Relaxed structures from a DFT study of an adlayer of C6H6 on Si-terminated Mo3Si(110)

They can include metastable forms and reference structures, such as a clean host or a free molecule. Learned potentials proposed many of the starting structures, and made any amorphous part.

A slab (C6H6Mo72Si36), relaxed in rev-vdW-DF2 with the first 48 atoms held:
120
Lattice="14.6733 0 0 -4.8911 13.8341 0 0 0 27.5" pbc="T T F"
Si 7.337 0 6
Si 3.261 1.153 6
Si -0.815 2.306 6
Si 9.782 3.459 6
Si 5.706 4.611 6
Si 1.63 5.764 6
Si -2.446 6.917 6
Si 8.152 8.07 6
Si 4.076 9.223 6
Si 0 10.376 6
Si -4.076 11.528 6
Si 6.522 12.681 6
Mo 0.815 0.288 6.865
Mo 9.782 0.865 6.865
Mo 7.337 2.594 6.865
Mo 1.63 3.17 6.865
Mo -0.815 4.9 6.865
Mo 8.152 5.476 6.865
Mo 5.706 7.205 6.865
Mo 0 7.782 6.865
Mo -2.446 9.511 6.865
Mo 6.521 10.087 6.865
Mo 4.076 11.817 6.865
Mo -1.63 12.393 6.865
Mo 5.299 0.576 7.729
Mo 12.635 0.576 7.729
Mo 4.484 2.882 7.729
Mo 11.82 2.882 7.729
Mo 3.668 5.188 7.729
Mo 11.005 5.188 7.729
Mo 2.853 7.493 7.729
Mo 10.19 7.493 7.729
Mo 2.038 9.799 7.729
Mo 9.375 9.799 7.729
Mo 1.223 12.105 7.729
Mo 8.559 12.105 7.729
Mo 8.152 0.288 8.594
Mo 2.446 0.865 8.594
Mo 0 2.594 8.594
Mo 8.967 3.17 8.594
Mo 6.522 4.9 8.594
Mo 0.815 5.476 8.594
Mo -1.63 7.205 8.594
Mo 7.337 7.782 8.594
Mo 4.891 9.511 8.594
Mo -0.815 10.087 8.594
Mo -3.261 11.817 8.594
Mo 5.706 12.393 8.594
Si 0.015 0.006 9.435
Si 10.581 1.147 9.437
Si 6.538 2.31 9.437
Si 2.43 3.453 9.437
Si -1.614 4.617 9.437
Si 8.952 5.76 9.436
Si 4.907 6.922 9.436
Si 0.8 8.064 9.437
Si -3.245 9.228 9.436
Si 7.321 10.37 9.436
Si 3.279 11.536 9.437
Si -0.827 12.677 9.439
Mo 4.173 1.474 10.315
Mo 12.947 1.983 10.319
Mo 10.694 3.782 10.318
Mo 4.795 4.289 10.318
Mo 2.542 6.087 10.318
Mo 11.318 6.594 10.32
Mo 9.064 8.393 10.319
Mo 3.165 8.899 10.318
Mo 0.911 10.7 10.309
Mo 9.687 11.206 10.314
Mo 7.434 13.004 10.318
Mo 1.531 13.51 10.325
Mo 1.222 1.729 11.161
Mo 8.56 1.729 11.164
Mo 0.408 4.035 11.163
Mo 7.746 4.036 11.161
Mo -0.406 6.341 11.162
Mo 6.931 6.341 11.163
Mo -1.222 8.647 11.161
Mo 6.116 8.647 11.162
Mo -2.035 10.954 11.162
Mo 5.303 10.953 11.163
Mo -2.851 13.258 11.158
Mo 4.484 13.258 11.163
Mo 11.34 1.415 12.11
Mo 5.782 2.045 12.104
Mo 3.19 3.725 12.113
Mo 12.301 4.349 12.11
Mo 9.709 6.027 12.11
Mo 4.15 6.656 12.108
Mo 1.562 8.334 12.114
Mo 10.67 8.963 12.109
Mo 8.087 10.64 12.11
Mo 2.517 11.263 12.098
Mo -0.076 12.941 12.134
Mo 9.041 13.57 12.11
Si 3.337 1.189 12.675
Si 13.781 2.277 12.689
Si 9.861 3.487 12.688
Si 5.63 4.584 12.688
Si 1.708 5.793 12.689
Si 12.151 6.892 12.69
Si 8.232 8.1 12.69
Si 3.999 9.197 12.688
Si 0.08 10.394 12.676
Si 10.528 11.505 12.684
Si 6.602 12.709 12.689
Si 2.365 13.803 12.694
H 4.03 0.251 15.63
C -0.204 12.03 15.709
H 0.856 12.287 15.692
C -2.528 12.707 15.699
C -1.169 13.039 15.666
H -3.282 13.496 15.664
H 0.158 9.9 15.832
C -1.953 10.357 15.813
C -0.598 10.687 15.781
H 10.695 11.112 15.818
C -2.918 11.369 15.774
H -2.26 9.311 15.868

A slab (C6H6Mo72Si36), relaxed in rev-vdW-DF2 with the first 48 atoms held:
120
Lattice="14.6733 0 0 -4.8911 13.8341 0 0 0 27.5" pbc="T T F"
Si 7.337 0 6
Si 3.261 1.153 6
Si -0.815 2.306 6
Si 9.782 3.459 6
Si 5.706 4.611 6
Si 1.63 5.764 6
Si -2.446 6.917 6
Si 8.152 8.07 6
Si 4.076 9.223 6
Si 0 10.376 6
Si -4.076 11.528 6
Si 6.522 12.681 6
Mo 0.815 0.288 6.865
Mo 9.782 0.865 6.865
Mo 7.337 2.594 6.865
Mo 1.63 3.17 6.865
Mo -0.815 4.9 6.865
Mo 8.152 5.476 6.865
Mo 5.706 7.205 6.865
Mo 0 7.782 6.865
Mo -2.446 9.511 6.865
Mo 6.521 10.087 6.865
Mo 4.076 11.817 6.865
Mo -1.63 12.393 6.865
Mo 5.299 0.576 7.729
Mo 12.635 0.576 7.729
Mo 4.484 2.882 7.729
Mo 11.82 2.882 7.729
Mo 3.668 5.188 7.729
Mo 11.005 5.188 7.729
Mo 2.853 7.493 7.729
Mo 10.19 7.493 7.729
Mo 2.038 9.799 7.729
Mo 9.375 9.799 7.729
Mo 1.223 12.105 7.729
Mo 8.559 12.105 7.729
Mo 8.152 0.288 8.594
Mo 2.446 0.865 8.594
Mo 0 2.594 8.594
Mo 8.967 3.17 8.594
Mo 6.522 4.9 8.594
Mo 0.815 5.476 8.594
Mo -1.63 7.205 8.594
Mo 7.337 7.782 8.594
Mo 4.891 9.511 8.594
Mo -0.815 10.087 8.594
Mo -3.261 11.817 8.594
Mo 5.706 12.393 8.594
Si 0.018 0.007 9.438
Si 10.584 1.15 9.441
Si 6.537 2.311 9.436
Si 2.43 3.453 9.436
Si -1.614 4.615 9.436
Si 8.952 5.758 9.437
Si 4.907 6.922 9.436
Si 0.801 8.066 9.435
Si -3.245 9.228 9.436
Si 7.322 10.37 9.437
Si 3.276 11.533 9.435
Si -0.83 12.676 9.436
Mo 4.173 1.476 10.319
Mo 12.944 1.981 10.321
Mo 10.694 3.778 10.318
Mo 4.795 4.288 10.318
Mo 2.543 6.088 10.318
Mo 11.316 6.594 10.318
Mo 9.064 8.392 10.318
Mo 3.166 8.901 10.32
Mo 0.912 10.699 10.319
Mo 9.687 11.206 10.317
Mo 7.433 13.007 10.307
Mo 1.535 13.511 10.32
Mo 1.224 1.729 11.162
Mo 8.56 1.728 11.164
Mo 0.41 4.036 11.161
Mo 7.743 4.034 11.161
Mo -0.405 6.343 11.16
Mo 6.929 6.34 11.162
Mo -1.222 8.647 11.162
Mo 6.115 8.645 11.162
Mo -2.037 10.952 11.162
Mo 5.3 10.952 11.16
Mo -2.851 13.258 11.164
Mo 4.486 13.258 11.155
Mo 11.341 1.407 12.139
Mo 5.78 2.043 12.109
Mo 3.188 3.721 12.109
Mo 12.306 4.351 12.104
Mo 9.712 6.029 12.111
Mo 4.149 6.655 12.11
Mo 1.557 8.332 12.11
Mo 10.672 8.961 12.108
Mo 8.081 10.637 12.108
Mo 2.52 11.266 12.109
Mo -0.074 12.942 12.11
Mo 9.027 13.569 12.108
Si 3.339 1.181 12.69
Si 13.78 2.28 12.684
Si 9.861 3.491 12.682
Si 5.628 4.583 12.689
Si 1.709 5.792 12.688
Si 12.151 6.889 12.687
Si 8.23 8.098 12.689
Si 3.999 9.196 12.691
Si 0.079 10.404 12.689
Si 10.517 11.502 12.688
Si 6.597 12.698 12.67
Si 2.369 13.804 12.689
H 9.222 0.429 15.147
C 10.246 0.165 15.418
H 10.933 2.215 15.45
H 4.954 11.873 15.474
C 11.209 1.166 15.573
C 5.707 12.655 15.599
C 12.524 0.823 15.912
C 7.019 12.319 15.942
H 13.275 1.606 16.029
H 7.294 11.271 16.079
C 7.982 13.32 16.097
H 9.009 13.054 16.357

A slab (C6H6Mo72Si36), relaxed in rev-vdW-DF2 with the first 48 atoms held:
120
Lattice="14.6733 0 0 -4.8911 13.8341 0 0 0 27.5" pbc="T T F"
Si 7.337 0 6
Si 3.261 1.153 6
Si -0.815 2.306 6
Si 9.782 3.459 6
Si 5.706 4.611 6
Si 1.63 5.764 6
Si -2.446 6.917 6
Si 8.152 8.07 6
Si 4.076 9.223 6
Si 0 10.376 6
Si -4.076 11.528 6
Si 6.522 12.681 6
Mo 0.815 0.288 6.865
Mo 9.782 0.865 6.865
Mo 7.337 2.594 6.865
Mo 1.63 3.17 6.865
Mo -0.815 4.9 6.865
Mo 8.152 5.476 6.865
Mo 5.706 7.205 6.865
Mo 0 7.782 6.865
Mo -2.446 9.511 6.865
Mo 6.521 10.087 6.865
Mo 4.076 11.817 6.865
Mo -1.63 12.393 6.865
Mo 5.299 0.576 7.729
Mo 12.635 0.576 7.729
Mo 4.484 2.882 7.729
Mo 11.82 2.882 7.729
Mo 3.668 5.188 7.729
Mo 11.005 5.188 7.729
Mo 2.853 7.493 7.729
Mo 10.19 7.493 7.729
Mo 2.038 9.799 7.729
Mo 9.375 9.799 7.729
Mo 1.223 12.105 7.729
Mo 8.559 12.105 7.729
Mo 8.152 0.288 8.594
Mo 2.446 0.865 8.594
Mo 0 2.594 8.594
Mo 8.967 3.17 8.594
Mo 6.522 4.9 8.594
Mo 0.815 5.476 8.594
Mo -1.63 7.205 8.594
Mo 7.337 7.782 8.594
Mo 4.891 9.511 8.594
Mo -0.815 10.087 8.594
Mo -3.261 11.817 8.594
Mo 5.706 12.393 8.594
Si 0.017 0.007 9.437
Si 10.585 1.149 9.439
Si 6.537 2.311 9.436
Si 2.43 3.453 9.437
Si -1.612 4.616 9.437
Si 8.951 5.759 9.437
Si 4.907 6.922 9.437
Si 0.8 8.065 9.436
Si -3.245 9.228 9.436
Si 7.321 10.371 9.437
Si 3.277 11.533 9.435
Si -0.831 12.676 9.436
Mo 4.173 1.476 10.319
Mo 12.944 1.981 10.326
Mo 10.695 3.779 10.31
Mo 4.796 4.289 10.319
Mo 2.543 6.087 10.318
Mo 11.316 6.595 10.318
Mo 9.063 8.393 10.318
Mo 3.165 8.899 10.319
Mo 0.912 10.699 10.318
Mo 9.686 11.205 10.318
Mo 7.433 13.007 10.315
Mo 1.534 13.511 10.314
Mo 1.223 1.73 11.164
Mo 8.563 1.729 11.162
Mo 0.408 4.035 11.164
Mo 7.744 4.034 11.16
Mo -0.405 6.342 11.161
Mo 6.93 6.341 11.163
Mo -1.221 8.647 11.163
Mo 6.115 8.646 11.162
Mo -2.036 10.953 11.162
Mo 5.298 10.951 11.162
Mo -2.85 13.258 11.163
Mo 4.486 13.259 11.156
Mo 11.334 1.414 12.137
Mo 5.78 2.041 12.11
Mo 3.188 3.72 12.11
Mo 12.299 4.351 12.099
Mo 9.714 6.029 12.115
Mo 4.149 6.655 12.11
Mo 1.558 8.333 12.11
Mo 10.672 8.96 12.108
Mo 8.084 10.635 12.113
Mo 2.518 11.268 12.109
Mo -0.064 12.947 12.11
Mo 9.043 13.572 12.105
Si 3.341 1.18 12.69
Si 13.776 2.279 12.695
Si 9.856 3.496 12.673
Si 5.63 4.582 12.689
Si 1.71 5.792 12.689
Si 12.152 6.888 12.687
Si 8.23 8.097 12.69
Si 3.998 9.196 12.689
Si 0.08 10.405 12.689
Si 10.521 11.502 12.688
Si 6.604 12.7 12.674
Si 2.377 13.808 12.684
H 11.845 0.976 15.563
C 10.761 1.092 15.624
H 5.48 12.799 15.597
C 5.043 13.8 15.647
C 8.549 0.116 15.744
C 10.198 2.371 15.711
H 10.845 3.25 15.714
C 7.988 1.395 15.817
C 8.811 2.522 15.804
H 3.014 13.069 15.775
H 6.904 1.511 15.892
H 8.373 3.521 15.868

A slab (C6H6Mo72Si36), relaxed in rev-vdW-DF2 with the first 48 atoms held:
120
Lattice="14.6733 0 0 -4.8911 13.8341 0 0 0 27.5" pbc="T T F"
Si 7.337 0 6
Si 3.261 1.153 6
Si -0.815 2.306 6
Si 9.782 3.459 6
Si 5.706 4.611 6
Si 1.63 5.764 6
Si -2.446 6.917 6
Si 8.152 8.07 6
Si 4.076 9.223 6
Si 0 10.376 6
Si -4.076 11.528 6
Si 6.522 12.681 6
Mo 0.815 0.288 6.865
Mo 9.782 0.865 6.865
Mo 7.337 2.594 6.865
Mo 1.63 3.17 6.865
Mo -0.815 4.9 6.865
Mo 8.152 5.476 6.865
Mo 5.706 7.205 6.865
Mo 0 7.782 6.865
Mo -2.446 9.511 6.865
Mo 6.521 10.087 6.865
Mo 4.076 11.817 6.865
Mo -1.63 12.393 6.865
Mo 5.299 0.576 7.729
Mo 12.635 0.576 7.729
Mo 4.484 2.882 7.729
Mo 11.82 2.882 7.729
Mo 3.668 5.188 7.729
Mo 11.005 5.188 7.729
Mo 2.853 7.493 7.729
Mo 10.19 7.493 7.729
Mo 2.038 9.799 7.729
Mo 9.375 9.799 7.729
Mo 1.223 12.105 7.729
Mo 8.559 12.105 7.729
Mo 8.152 0.288 8.594
Mo 2.446 0.865 8.594
Mo 0 2.594 8.594
Mo 8.967 3.17 8.594
Mo 6.522 4.9 8.594
Mo 0.815 5.476 8.594
Mo -1.63 7.205 8.594
Mo 7.337 7.782 8.594
Mo 4.891 9.511 8.594
Mo -0.815 10.087 8.594
Mo -3.261 11.817 8.594
Mo 5.706 12.393 8.594
Si 0.015 0.006 9.435
Si 10.581 1.147 9.437
Si 6.538 2.31 9.437
Si 2.43 3.453 9.437
Si -1.614 4.617 9.437
Si 8.952 5.76 9.436
Si 4.907 6.922 9.436
Si 0.8 8.064 9.437
Si -3.245 9.228 9.436
Si 7.321 10.37 9.436
Si 3.279 11.536 9.437
Si -0.827 12.677 9.439
Mo 4.173 1.474 10.316
Mo 12.947 1.984 10.319
Mo 10.694 3.782 10.318
Mo 4.795 4.289 10.318
Mo 2.542 6.087 10.318
Mo 11.317 6.594 10.32
Mo 9.064 8.393 10.319
Mo 3.165 8.899 10.318
Mo 0.911 10.7 10.31
Mo 9.686 11.205 10.314
Mo 7.434 13.004 10.318
Mo 1.531 13.51 10.325
Mo 1.222 1.729 11.162
Mo 8.559 1.729 11.164
Mo 0.408 4.035 11.163
Mo 7.746 4.036 11.162
Mo -0.406 6.341 11.162
Mo 6.931 6.341 11.163
Mo -1.223 8.646 11.161
Mo 6.116 8.647 11.163
Mo -2.035 10.954 11.162
Mo 5.303 10.953 11.163
Mo -2.851 13.258 11.158
Mo 4.484 13.258 11.164
Mo 11.34 1.415 12.11
Mo 5.782 2.044 12.106
Mo 3.19 3.725 12.113
Mo 12.301 4.349 12.11
Mo 9.709 6.027 12.11
Mo 4.15 6.656 12.108
Mo 1.562 8.333 12.114
Mo 10.67 8.963 12.11
Mo 8.088 10.641 12.11
Mo 2.517 11.263 12.1
Mo -0.077 12.94 12.134
Mo 9.041 13.57 12.11
Si 3.337 1.189 12.676
Si 13.781 2.277 12.689
Si 9.861 3.487 12.688
Si 5.63 4.584 12.688
Si 1.708 5.793 12.689
Si 12.151 6.891 12.69
Si 8.232 8.1 12.69
Si 3.999 9.197 12.688
Si 0.08 10.393 12.673
Si 10.527 11.505 12.683
Si 6.602 12.709 12.689
Si 2.365 13.803 12.694
H 2.725 0.316 15.618
H 0.176 13.3 15.596
H 0.609 10.853 15.748
C -0.418 11.223 15.735
C -0.661 12.6 15.651
C -1.974 13.076 15.665
C -1.486 10.326 15.815
C -2.798 10.805 15.82
C -3.042 12.18 15.75
H -4.068 12.554 15.772
H -1.295 9.252 15.873
H 11.039 10.105 15.885

A slab (C6H6Mo72Si36), relaxed in rev-vdW-DF2 with the first 48 atoms held:
120
Lattice="14.6733 0 0 -4.8911 13.8341 0 0 0 27.5" pbc="T T F"
Si 7.337 0 6
Si 3.261 1.153 6
Si -0.815 2.306 6
Si 9.782 3.459 6
Si 5.706 4.611 6
Si 1.63 5.764 6
Si -2.446 6.917 6
Si 8.152 8.07 6
Si 4.076 9.223 6
Si 0 10.376 6
Si -4.076 11.528 6
Si 6.522 12.681 6
Mo 0.815 0.288 6.865
Mo 9.782 0.865 6.865
Mo 7.337 2.594 6.865
Mo 1.63 3.17 6.865
Mo -0.815 4.9 6.865
Mo 8.152 5.476 6.865
Mo 5.706 7.205 6.865
Mo 0 7.782 6.865
Mo -2.446 9.511 6.865
Mo 6.521 10.087 6.865
Mo 4.076 11.817 6.865
Mo -1.63 12.393 6.865
Mo 5.299 0.576 7.729
Mo 12.635 0.576 7.729
Mo 4.484 2.882 7.729
Mo 11.82 2.882 7.729
Mo 3.668 5.188 7.729
Mo 11.005 5.188 7.729
Mo 2.853 7.493 7.729
Mo 10.19 7.493 7.729
Mo 2.038 9.799 7.729
Mo 9.375 9.799 7.729
Mo 1.223 12.105 7.729
Mo 8.559 12.105 7.729
Mo 8.152 0.288 8.594
Mo 2.446 0.865 8.594
Mo 0 2.594 8.594
Mo 8.967 3.17 8.594
Mo 6.522 4.9 8.594
Mo 0.815 5.476 8.594
Mo -1.63 7.205 8.594
Mo 7.337 7.782 8.594
Mo 4.891 9.511 8.594
Mo -0.815 10.087 8.594
Mo -3.261 11.817 8.594
Mo 5.706 12.393 8.594
Si 0.016 0.007 9.437
Si 10.585 1.149 9.439
Si 6.537 2.311 9.436
Si 2.43 3.453 9.437
Si -1.612 4.616 9.437
Si 8.951 5.76 9.437
Si 4.907 6.922 9.437
Si 0.8 8.065 9.436
Si -3.245 9.228 9.436
Si 7.321 10.371 9.437
Si 3.277 11.533 9.435
Si -0.832 12.676 9.436
Mo 4.173 1.476 10.319
Mo 12.944 1.981 10.325
Mo 10.695 3.78 10.308
Mo 4.796 4.289 10.32
Mo 2.543 6.087 10.318
Mo 11.316 6.595 10.318
Mo 9.063 8.394 10.318
Mo 3.165 8.899 10.319
Mo 0.912 10.699 10.318
Mo 9.686 11.206 10.318
Mo 7.433 13.007 10.316
Mo 1.534 13.512 10.314
Mo 1.223 1.73 11.164
Mo 8.563 1.73 11.163
Mo 0.408 4.035 11.164
Mo 7.744 4.035 11.16
Mo -0.405 6.343 11.161
Mo 6.93 6.341 11.163
Mo -1.221 8.647 11.163
Mo 6.115 8.646 11.162
Mo -2.036 10.953 11.162
Mo 5.298 10.952 11.162
Mo -2.85 13.259 11.163
Mo 4.485 13.259 11.157
Mo 11.334 1.416 12.136
Mo 5.781 2.041 12.11
Mo 3.188 3.72 12.11
Mo 12.298 4.351 12.098
Mo 9.713 6.029 12.113
Mo 4.149 6.655 12.11
Mo 1.558 8.333 12.11
Mo 10.672 8.961 12.108
Mo 8.084 10.636 12.113
Mo 2.518 11.268 12.109
Mo -0.065 12.947 12.11
Mo 9.043 13.573 12.106
Si 3.341 1.18 12.69
Si 13.776 2.28 12.694
Si 9.855 3.497 12.672
Si 5.63 4.582 12.69
Si 1.71 5.792 12.689
Si 12.152 6.888 12.688
Si 8.23 8.097 12.689
Si 3.998 9.196 12.689
Si 0.08 10.405 12.689
Si 10.521 11.502 12.688
Si 6.603 12.702 12.677
Si 2.377 13.807 12.683
C 9.895 0.193 15.647
H 11.781 1.248 15.576
C 10.695 1.338 15.633
H 5.464 13.038 15.596
C 8.506 0.312 15.738
C 10.101 2.603 15.721
H 10.728 3.497 15.732
C 7.914 1.576 15.809
C 8.711 2.722 15.804
H 2.992 13.249 15.764
H 6.828 1.667 15.875
H 8.25 3.71 15.864

A slab (C12H12Mo72Si36), relaxed in rev-vdW-DF2 with the first 48 atoms held:
132
Lattice="14.6733 0 0 -4.8911 13.8341 0 0 0 27.5" pbc="T T F"
Si 7.337 0 6
Si 3.261 1.153 6
Si -0.815 2.306 6
Si 9.782 3.459 6
Si 5.706 4.611 6
Si 1.63 5.764 6
Si -2.446 6.917 6
Si 8.152 8.07 6
Si 4.076 9.223 6
Si 0 10.376 6
Si -4.076 11.528 6
Si 6.522 12.681 6
Mo 0.815 0.288 6.865
Mo 9.782 0.865 6.865
Mo 7.337 2.594 6.865
Mo 1.63 3.17 6.865
Mo -0.815 4.9 6.865
Mo 8.152 5.476 6.865
Mo 5.706 7.205 6.865
Mo 0 7.782 6.865
Mo -2.446 9.511 6.865
Mo 6.521 10.087 6.865
Mo 4.076 11.817 6.865
Mo -1.63 12.393 6.865
Mo 5.299 0.576 7.729
Mo 12.635 0.576 7.729
Mo 4.484 2.882 7.729
Mo 11.82 2.882 7.729
Mo 3.668 5.188 7.729
Mo 11.005 5.188 7.729
Mo 2.853 7.493 7.729
Mo 10.19 7.493 7.729
Mo 2.038 9.799 7.729
Mo 9.375 9.799 7.729
Mo 1.223 12.105 7.729
Mo 8.559 12.105 7.729
Mo 8.152 0.288 8.594
Mo 2.446 0.865 8.594
Mo 0 2.594 8.594
Mo 8.967 3.17 8.594
Mo 6.522 4.9 8.594
Mo 0.815 5.476 8.594
Mo -1.63 7.205 8.594
Mo 7.337 7.782 8.594
Mo 4.891 9.511 8.594
Mo -0.815 10.087 8.594
Mo -3.261 11.817 8.594
Mo 5.706 12.393 8.594
Si 0.016 0.006 9.438
Si 10.581 1.148 9.436
Si 6.534 2.31 9.44
Si 2.428 3.45 9.436
Si -1.617 4.616 9.438
Si 8.949 5.757 9.437
Si 4.907 6.924 9.436
Si 0.799 8.065 9.436
Si -3.247 9.228 9.436
Si 7.32 10.37 9.437
Si 3.275 11.533 9.437
Si -0.832 12.677 9.437
Mo 4.175 1.476 10.325
Mo 12.945 1.985 10.317
Mo 10.696 3.782 10.32
Mo 4.794 4.287 10.31
Mo 2.541 6.088 10.314
Mo 11.316 6.592 10.309
Mo 9.061 8.394 10.319
Mo 3.164 8.9 10.319
Mo 0.91 10.698 10.32
Mo 9.685 11.206 10.318
Mo 7.433 13.004 10.319
Mo 1.533 13.513 10.317
Mo 1.223 1.73 11.164
Mo 8.557 1.73 11.16
Mo 0.402 4.035 11.159
Mo 7.741 4.033 11.164
Mo -0.412 6.338 11.163
Mo 6.925 6.34 11.161
Mo -1.224 8.646 11.161
Mo 6.111 8.646 11.163
Mo -2.041 10.951 11.162
Mo 5.297 10.952 11.164
Mo -2.853 13.258 11.164
Mo 4.483 13.257 11.161
Mo 11.336 1.417 12.107
Mo 5.782 2.047 12.133
Mo 3.188 3.725 12.101
Mo 12.294 4.351 12.131
Mo 9.711 6.027 12.098
Mo 4.137 6.652 12.115
Mo 1.556 8.329 12.109
Mo 10.667 8.959 12.113
Mo 8.077 10.637 12.109
Mo 2.517 11.262 12.113
Mo -0.076 12.943 12.107
Mo 9.038 13.569 12.113
Si 3.34 1.185 12.695
Si 13.779 2.272 12.681
Si 9.854 3.486 12.689
Si 5.624 4.595 12.674
Si 1.701 5.786 12.682
Si 12.146 6.899 12.675
Si 8.227 8.094 12.69
Si 3.996 9.193 12.692
Si 0.075 10.402 12.69
Si 10.518 11.499 12.69
Si 6.598 12.71 12.689
Si 2.368 13.798 12.678
H 7.935 0.868 15.632
H 5.558 1.616 15.594
H -0.268 3.33 15.637
H 12.012 4.017 15.631
C 7.695 1.932 15.692
C 6.363 2.351 15.668
C -0.533 4.388 15.691
C 12.798 4.773 15.688
H 9.762 2.539 15.829
C 8.722 2.872 15.799
C 6.061 3.715 15.76
H 5.019 4.041 15.757
H 1.52 5.053 15.78
C 0.471 5.356 15.767
C 12.462 6.129 15.77
H 11.413 6.433 15.778
C 0.135 6.711 15.833
C -1.207 7.099 15.837
C 8.419 4.234 15.877
C 7.088 4.657 15.859
H 6.85 5.721 15.919
H 0.922 7.467 15.883
H -1.471 8.157 15.888
H 9.222 4.97 15.957

A slab (C12H12Mo72Si36), relaxed in rev-vdW-DF2 with the first 48 atoms held:
132
Lattice="14.6733 0 0 -4.8911 13.8341 0 0 0 27.5" pbc="T T F"
Si 7.337 0 6
Si 3.261 1.153 6
Si -0.815 2.306 6
Si 9.782 3.459 6
Si 5.706 4.611 6
Si 1.63 5.764 6
Si -2.446 6.917 6
Si 8.152 8.07 6
Si 4.076 9.223 6
Si 0 10.376 6
Si -4.076 11.528 6
Si 6.522 12.681 6
Mo 0.815 0.288 6.865
Mo 9.782 0.865 6.865
Mo 7.337 2.594 6.865
Mo 1.63 3.17 6.865
Mo -0.815 4.9 6.865
Mo 8.152 5.476 6.865
Mo 5.706 7.205 6.865
Mo 0 7.782 6.865
Mo -2.446 9.511 6.865
Mo 6.521 10.087 6.865
Mo 4.076 11.817 6.865
Mo -1.63 12.393 6.865
Mo 5.299 0.576 7.729
Mo 12.635 0.576 7.729
Mo 4.484 2.882 7.729
Mo 11.82 2.882 7.729
Mo 3.668 5.188 7.729
Mo 11.005 5.188 7.729
Mo 2.853 7.493 7.729
Mo 10.19 7.493 7.729
Mo 2.038 9.799 7.729
Mo 9.375 9.799 7.729
Mo 1.223 12.105 7.729
Mo 8.559 12.105 7.729
Mo 8.152 0.288 8.594
Mo 2.446 0.865 8.594
Mo 0 2.594 8.594
Mo 8.967 3.17 8.594
Mo 6.522 4.9 8.594
Mo 0.815 5.476 8.594
Mo -1.63 7.205 8.594
Mo 7.337 7.782 8.594
Mo 4.891 9.511 8.594
Mo -0.815 10.087 8.594
Mo -3.261 11.817 8.594
Mo 5.706 12.393 8.594
Si 0.016 0.005 9.436
Si 10.584 1.148 9.436
Si 6.537 2.31 9.435
Si 2.432 3.453 9.436
Si -1.614 4.617 9.436
Si 8.955 5.761 9.441
Si 4.909 6.924 9.437
Si 0.803 8.067 9.44
Si -3.244 9.227 9.436
Si 7.322 10.37 9.437
Si 3.277 11.533 9.437
Si -0.829 12.676 9.436
Mo 4.173 1.475 10.319
Mo 12.949 1.984 10.319
Mo 10.694 3.785 10.308
Mo 4.797 4.289 10.32
Mo 2.543 6.09 10.308
Mo 11.315 6.592 10.323
Mo 9.064 8.39 10.319
Mo 3.162 8.898 10.323
Mo 0.913 10.695 10.318
Mo 9.686 11.206 10.318
Mo 7.434 13.004 10.319
Mo 1.535 13.512 10.32
Mo 1.224 1.728 11.163
Mo 8.562 1.73 11.161
Mo 0.411 4.035 11.161
Mo 7.747 4.036 11.156
Mo -0.405 6.341 11.153
Mo 6.932 6.339 11.164
Mo -1.22 8.646 11.161
Mo 6.114 8.646 11.162
Mo -2.036 10.953 11.16
Mo 5.301 10.952 11.162
Mo -2.852 13.258 11.162
Mo 4.487 13.258 11.161
Mo 11.342 1.415 12.11
Mo 5.782 2.045 12.108
Mo 3.188 3.719 12.109
Mo 12.29 4.347 12.108
Mo 9.708 6.018 12.138
Mo 4.138 6.651 12.108
Mo 1.556 8.323 12.136
Mo 10.677 8.962 12.104
Mo 8.081 10.641 12.111
Mo 2.525 11.268 12.105
Mo -0.071 12.946 12.111
Mo 9.042 13.573 12.109
Si 3.34 1.181 12.69
Si 13.78 2.282 12.691
Si 9.862 3.477 12.672
Si 5.628 4.583 12.691
Si 1.706 5.781 12.671
Si 12.152 6.89 12.687
Si 8.23 8.103 12.683
Si 3.997 9.195 12.689
Si 0.079 10.408 12.683
Si 10.521 11.5 12.688
Si 6.6 12.709 12.69
Si 2.37 13.808 12.691
H 7.694 5.619 15.059
H -0.541 7.884 15.068
H 7.793 3.143 15.312
H -0.479 5.4 15.277
C 8.622 5.141 15.381
C 0.378 7.385 15.384
C 8.678 3.748 15.525
C 0.411 5.99 15.508
H 9.711 7 15.542
C 9.755 5.914 15.645
H 1.5 9.222 15.558
C 1.525 8.135 15.651
C 9.865 3.135 15.932
C 1.589 5.353 15.903
H 9.909 2.05 16.036
H 1.616 4.264 15.99
C 2.704 7.493 16.047
C 10.943 5.297 16.055
C 10.998 3.912 16.197
C 2.735 6.106 16.175
H 3.601 8.082 16.247
H 11.826 5.905 16.263
H 11.927 3.431 16.51
H 3.657 5.605 16.475
